Relaxed point defects in Cr2SiBe3 (P4332)

Each is one defect in a periodic cell, named by the atoms that it adds and removes. Nearby atoms may have rearranged, and its site needn't be the most stable one. Unless it was free, the lattice is the bulk crystal's, which may come from another functional.

One interstitial H atom (Be24Cr16HSi8, net moment 0.1 μB), relaxed in r2SCAN with the lattice free:
49
Lattice="-6.1767 -0.001 0.0022 -6.1755 -6.1656 -6.1615 -6.18 -6.2743 6.2749" pbc="T T T"
Cr -12.35 -6.17 -6.123
Be -8.508 -5.429 -5.348
Cr -4.667 -4.65 -4.61
Be -8.573 -3.885 -3.873
Si -11.596 -6.989 -3.798
Be -7.013 -5.396 -3.791
Cr -9.315 -6.17 -3.107
Cr -6.192 -3.088 -3.066
Cr -12.371 -9.308 -3.012
Be -3.929 -3.849 -2.354
Si -8.515 -8.506 -2.301
Be -5.479 -5.36 -2.262
Be -13.078 -6.954 -2.188
H -8.113 -6.103 -1.913
Cr -13.937 -10.822 -1.473
Cr -10.819 -7.753 -1.465
Cr -7.736 -4.547 -1.507
Cr -4.653 -1.536 -1.523
Be -5.428 -3.807 -0.795
Be -6.912 -2.246 -0.76
Si -16.234 -11.64 -0.669
Be -11.6 -10.042 -0.732
Be -13.086 -8.488 -0.697
Si -10.078 -5.407 -0.7
Be -8.459 -7 -0.622
Cr -9.267 -9.303 0.047
Cr -3.086 -3.074 -0.014
Cr -6.181 -6.219 0.101
Be -5.358 -2.348 0.748
Be -11.535 -8.575 0.816
Si -6.966 -3.877 0.814
Be -3.819 -0.834 0.779
Si -13.144 -10.106 0.866
Be -10.009 -7.049 0.857
Be -8.513 -5.485 0.877
Cr -1.566 -1.548 1.546
Cr -7.747 -7.767 1.612
Cr -4.67 -4.702 1.618
Be -10.06 -8.641 2.334
Be -8.582 -3.946 2.34
Be -3.878 -2.418 2.269
Si -11.606 -7.053 2.446
Be -7.026 -5.456 2.442
Cr -9.286 -6.216 3.153
Si -8.516 -8.523 3.919
Be -3.943 -3.908 3.859
Be -6.972 -6.936 4.028
Be -5.493 -5.42 3.962
Be -8.448 -7.002 5.545
